Relaxed surfaces of CaSrAl4O8 (P21)

Miller indices refer to the conventional cell with roughly a = 8.4 Å, b = 8.7 Å, c = 5.1 Å, beta = 94.0°. A slab's termination, or an adsorbate's site, needn't be the most stable one. Unless it was free, the lattice is the bulk crystal's, which may come from another functional.

A (100) slab (16 Al, 4 Ca, 32 O and 4 Sr atoms), relaxed in r2SCAN with the first 30 atoms held:
56
Lattice="5.1114 0 0 0 8.7118 0 0 0 32.6778" pbc="T T F"
O 3.524 6.691 12.083
O 4.659 2.335 12.207
Ca 2.695 4.379 12.422
O 2.072 0.022 13.523
Al 2.888 7.187 13.642
Al 5.041 2.798 13.848
O 1.771 5.884 14.03
O 1.676 2.833 14.094
O 4.377 4.415 14.054
Al 2.453 1.333 14.631
Al 0.184 5.756 14.74
O 4.275 7.18 14.716
O 4.162 1.692 14.866
Sr 2.76 4.358 16.088
O 1.951 0.898 16.263
O 0.439 5.254 16.414
Sr 4.742 0.002 16.589
O 3.34 6.048 17.812
Al 2.207 1.4 17.938
O 3.227 2.824 17.962
Al 5.049 5.689 18.046
O 3.125 0.059 18.624
O 0.62 1.528 18.648
O 0.714 7.189 18.583
Al 2.461 7.154 18.83
Al 4.614 2.831 19.036
O 0.319 4.378 19.155
Ca 4.807 0.023 20.256
O 2.843 6.691 20.471
O 3.978 2.335 20.595
Sr 3.626 4.357 7.97
O 1.29 4.803 8.151
O 4.228 6.095 9.391
Al 0.844 5.747 9.539
O 4.286 2.806 9.693
O 1.646 7.226 10.043
Al 3.347 7.177 10.413
O 4.009 0.083 10.497
Al 3.512 1.676 10.772
Al 0.536 3.044 10.755
O 1.835 1.916 10.947
O 1.062 4.652 10.957
Ca 0.795 8.56 11.668
Ca 1.595 4.204 21.01
O 1.328 0.296 21.721
O 0.555 6.272 21.731
Al 3.99 6.032 21.905
Al 1.854 7.399 21.923
O 3.493 4.439 22.181
Al 4.155 2.822 22.265
O 0.744 2.87 22.634
O 3.216 7.162 22.985
Al 1.547 1.391 23.139
O 3.274 1.739 23.286
O 1.101 0.447 24.527
Sr 3.876 0.002 24.708

A (010) slab (16 Al, 4 Ca, 32 O and 4 Sr atoms), relaxed in r2SCAN with the first 28 atoms held:
56
Lattice="5.1114 0 0 -0.6802 8.3883 0 0 0 31.2987" pbc="T T F"
O 2.075 2.244 12.056
Al 3.821 2.491 12.091
Al 3.568 5.692 12.058
O -0.156 6.765 12.065
O 4.204 4.132 12.554
O 4.7 1.473 13.197
O 2.451 6.079 13.361
Al 0.864 6.789 13.489
Al 1.298 1.707 13.556
O 1.799 0.076 13.991
O -0.054 6.104 14.83
O 1.679 2.816 14.867
Ca 3.375 4.472 14.866
Sr 3.441 8.138 14.887
O 4.587 1.623 16.421
Al 0.863 2.697 16.414
Al 0.61 5.898 16.447
O 2.356 6.144 16.412
O 0.227 4.256 16.91
O -0.269 6.915 17.552
O 1.98 2.309 17.717
Al 3.567 1.599 17.845
Al 3.134 6.681 17.912
O 2.632 8.313 18.347
Sr 0.991 0.251 19.243
O 4.485 2.285 19.186
Ca 1.056 3.917 19.222
O 2.752 5.572 19.223
O 4.225 1.698 7.787
O 2.167 6.393 7.787
Al 0.588 5.993 8.135
Al 0.243 2.72 8.485
O 0.213 4.411 8.571
O -0.418 7.096 8.91
Al 3.256 1.497 9.188
O 1.708 2.234 9.21
Al 3.007 6.807 9.234
O 2.489 8.329 9.962
O 4.383 2.386 10.371
O 2.735 5.596 10.526
Sr 0.808 0.29 10.682
Ca 1.095 4.057 10.845
O 2.101 2.202 20.718
Al 3.823 2.572 20.799
Al 3.489 5.785 20.805
O -0.349 6.991 20.863
O 4.278 4.243 21.085
O 2.296 6.189 21.995
O 4.733 1.824 22.116
Al 0.712 6.809 22.3
Al 1.414 1.851 22.368
O 1.689 0.134 22.758
Sr 3.401 8.108 23.27
Ca 4.036 4.061 23.415
O 2.085 2.97 23.477
O -0.309 6.141 23.529

A (011) slab (24 Al, 6 Ca, 48 O and 6 Sr atoms), relaxed in r2SCAN with the first 28 atoms held:
84
Lattice="8.4159 0 0 0.4131 10.0921 0 0 0 27.5308" pbc="T T F"
O 7.66 2.51 12.098
Al 0.892 1.88 12.181
Al 5.993 1.949 12.197
O 0.834 0.136 12.342
O 5.675 8.435 12.256
O 1.656 5.127 12.418
Al 6.284 6.789 12.416
O 4.918 3.318 12.452
Al 1.184 6.836 12.469
O 7.933 7.025 13.006
O 3.398 0.073 13.419
O 6.088 0.769 13.502
O 2.258 7.73 13.536
Al 2.205 9.481 13.606
Al 5.416 9.506 13.629
O 1.502 2.547 13.695
O 5.448 5.908 13.668
Al 4.972 4.237 13.944
Al 1.761 4.269 13.955
O 3.366 4.409 14.633
Sr 7.759 1.866 14.974
Ca 3.771 6.808 15.111
O 5.52 8.587 15.131
O 5.929 3.502 15.216
O 0.675 4.823 15.198
O 1.728 10.059 15.198
Ca 2.992 1.666 15.275
Sr 7.42 6.644 15.433
O 8.05 4.664 6.86
Al 0.997 4.135 7.708
O 1.462 2.531 7.814
Al 6.615 4.623 7.753
O 5.493 0.959 7.852
O 5.616 5.941 7.97
O 2.059 7.824 8.092
Al 6.597 9.628 8.371
Al 1.536 9.352 8.514
O 8.274 9.595 8.703
O 6.607 3.417 8.986
O 1.504 5.105 9.05
Al 2.298 2.032 9.237
Al 5.437 2.102 9.159
O 2.248 0.266 9.318
O 3.865 2.793 9.347
O 5.729 8.48 9.299
Al 2.1 6.732 9.423
Al 5.342 6.742 9.467
O 3.714 6.552 10.104
O 5.64 1.081 10.668
Sr 8.131 4.454 10.75
O 1.646 2.604 10.788
O 6.349 6.133 10.802
O 1.14 7.376 10.783
Ca 4.217 9.485 10.766
Ca 3.403 4.309 10.942
Sr 7.831 9.17 11.192
Al 0.853 9.396 16.544
O 7.603 10.009 16.529
O 5.389 5.882 16.595
O 0.771 7.67 16.735
Al 5.94 9.401 16.675
Al 5.862 4.212 16.791
O 4.355 0.597 16.941
O 1.414 2.643 16.86
Al 0.747 4.274 16.887
O 7.494 4.218 17.414
O 3.411 7.413 17.581
O 1.198 0.054 17.918
O 4.881 3.287 17.875
O 1.633 5.257 18.04
Al 5.017 6.786 18.082
Al 1.73 7.023 18.081
O 5.937 8.308 18.074
Al 4.567 1.632 18.36
Al 1.386 1.732 18.396
Ca 3.304 9.217 19.036
O 2.988 1.807 19.121
Ca 3.31 4.295 19.159
O 4.98 5.682 19.414
Sr 7.963 9.726 19.37
O 5.745 1.197 19.521
O 1.536 7.938 19.541
O 0.184 2.002 19.577
Sr 6.823 3.419 19.662

A (20-1) slab (32 Al, 8 Ca, 64 O and 8 Sr atoms), relaxed in r2SCAN with the first 44 atoms held:
112
Lattice="8.7118 0 0 0 12.7053 0 0 0 28.2669" pbc="T T F"
O 8.69 3.121 11.765
Ca 8.689 5.487 11.889
Al 7.312 8.97 11.913
O 3.458 11.304 11.89
O 8.653 7.828 12.004
O 7.019 0.664 12.137
Al 1.525 2.428 12.214
O 1.532 0.678 12.324
O 5.888 8.188 12.568
Al 5.881 6.438 12.678
O 2.664 8.203 12.756
O 4.297 1.038 12.888
Ca 4.333 3.379 13.004
O 7.814 10.268 13.002
Al 2.956 12.601 12.979
O 4.334 5.746 13.127
Al 5.914 0.675 13.481
O 7.184 5.855 13.707
Al 3.023 6.764 13.708
Sr 4.354 9.776 13.668
O 2.021 2.981 13.805
O 1.523 5.826 13.818
O 5.879 11.907 14.449
O 6.377 2.047 14.462
Sr 8.71 7.957 14.599
Al 7.379 10.968 14.559
O 2.828 11.878 14.56
Al 1.558 4.352 14.786
O 8.69 11.987 15.14
Ca 8.689 1.648 15.263
Al 7.312 5.131 15.288
O 3.458 7.465 15.265
O 8.653 3.989 15.379
O 7.019 9.53 15.511
Al 1.525 11.295 15.589
O 1.532 9.544 15.699
O 5.888 4.349 15.943
Al 5.881 2.599 16.052
O 2.664 4.364 16.13
O 4.297 9.904 16.263
O 7.814 6.429 16.377
Al 2.956 8.762 16.354
Ca 4.333 12.245 16.378
O 4.334 1.907 16.502
O 8.709 0.777 7.432
Sr 8.635 3.373 7.719
O 1.799 7.719 7.879
O 7.458 10.921 8.127
Al 7.469 12.663 8.378
O 5.982 7.671 8.547
Ca 8.656 9.019 8.579
O 2.136 2.207 8.691
O 6.942 4.714 8.718
Al 1.184 0.789 8.793
Ca 3.855 8.017 8.833
O 1.409 4.753 8.868
Al 1.377 6.49 9.011
O 4.231 4.211 9.179
O 5.899 12.547 9.157
Al 6.872 6.429 9.268
Al 6.031 10.706 9.277
O 4.332 10.21 9.383
Al 2.644 3.7 9.508
O 8.484 6.915 9.533
O 2.116 12.213 9.509
O 8.343 1 9.819
Al 5.746 4.278 9.932
Sr 4.205 1.095 10.242
Al 2.923 10.81 10.259
O 1.589 9.652 10.422
O 2.31 6.859 10.453
O 7.071 9.9 10.458
O 6.005 2.819 10.841
O 6.267 5.743 10.981
Al 7.513 1.97 11.143
O 2.784 3.103 11.195
Al 1.611 8.163 11.392
Sr 0.036 11.702 11.368
Sr 4.392 6.03 16.899
Al 5.967 9.57 16.875
O 7.14 1.924 17.072
Al 3.157 3.058 17.124
O 1.911 11.989 17.285
O 1.649 2.209 17.426
O 2.715 7.833 17.809
O 5.945 8.08 17.845
O 6.666 10.874 17.814
Sr 8.561 3.932 18.025
Al 7.279 6.922 18.008
Al 1.39 0.749 18.335
O 3.987 4.027 18.448
O 4.129 10.818 18.734
Al 7 1.328 18.759
O 6.471 5.52 18.758
O 8.688 7.522 18.884
Al 1.675 7.026 18.99
Al 2.516 11.304 18.999
O 8.587 0.816 19.088
O 1.543 5.185 19.11
Al 5.733 11.243 19.256
O 5.764 0.274 19.398
Ca 8.21 9.716 19.434
O 2.586 0.313 19.549
Al 5.54 4.238 19.474
O 6.491 2.82 19.576
Ca 4.3 8.714 19.688
O 1.626 10.061 19.72
Al 3.113 5.07 19.888
O 3.102 6.811 20.14
O 6.155 10.014 20.388
Sr 4.279 1.654 20.548
O 4.353 4.25 20.835
